Relaxed structures: P63/mmc Nb2GaC(0001) on Fm-3m TiN(100)

8 cells of Nb2GaC(0001) on 7 of TiN(100), with [11-20] along [011]; the film is strained by −3.3% and −4.3% in the plane and +3.2% along its normal. The learned potential PET-MAD placed the film on the substrate, for up to three pairs of terminations. DFT then relaxed up to 6 Å on each side of the interface, with the rest of the substrate held and the rest of the film rigid, and the same atoms of each slab alone.

The strained slab of P63/mmc Nb2GaC(0001) alone (16 C, 16 Ga and 32 Nb atoms), relaxed in r2SCAN+rVV10:
64
Lattice="2.9929 0 0 0 20.9503 0 0 0 25.6" pbc="T T F"
Nb 2.99 2.599 6.934
Nb 1.494 5.218 6.934
Nb 2.99 7.836 6.933
Nb 1.494 10.455 6.933
Nb 2.99 13.074 6.934
Nb 1.494 15.693 6.934
Nb 2.99 18.312 6.934
Nb 1.494 20.93 6.933
C 2.99 0.851 8.165
C 1.494 3.47 8.166
C 2.99 6.09 8.166
C 1.494 8.708 8.165
C 2.99 11.327 8.165
C 1.494 13.945 8.166
C 2.99 16.564 8.166
C 1.494 19.183 8.166
Nb 1.494 1.725 9.45
Nb 2.99 4.344 9.45
Nb 1.494 6.963 9.451
Nb 2.99 9.582 9.45
Nb 1.494 12.2 9.45
Nb 2.99 14.819 9.45
Nb 1.494 17.438 9.45
Nb 2.99 20.057 9.45
Ga 2.989 2.613 11.686
Ga 1.493 5.231 11.686
Ga 2.989 7.85 11.686
Ga 1.493 10.469 11.686
Ga 2.989 13.088 11.686
Ga 1.493 15.707 11.686
Ga 2.989 18.326 11.686
Ga 1.493 20.944 11.686
Nb 1.495 1.733 13.894
Nb 2.991 4.352 13.894
Nb 1.495 6.971 13.894
Nb 2.991 9.59 13.894
Nb 1.495 12.208 13.894
Nb 2.991 14.827 13.894
Nb 1.495 17.446 13.894
Nb 2.991 20.065 13.894
C 2.99 0.857 15.184
C 1.493 3.475 15.184
C 2.99 6.094 15.184
C 1.493 8.713 15.184
C 2.99 11.332 15.184
C 1.493 13.95 15.184
C 2.99 16.569 15.184
C 1.493 19.188 15.184
Nb 2.991 2.6 16.446
Nb 1.495 5.219 16.446
Nb 2.991 7.838 16.446
Nb 1.495 10.457 16.446
Nb 2.991 13.075 16.446
Nb 1.495 15.694 16.446
Nb 2.991 18.313 16.446
Nb 1.495 20.932 16.446
Ga 1.498 1.732 18.649
Ga 0.002 4.351 18.649
Ga 1.498 6.97 18.649
Ga 0.002 9.588 18.649
Ga 1.498 12.207 18.649
Ga 0.002 14.826 18.649
Ga 1.498 17.445 18.649
Ga 0.002 20.064 18.649
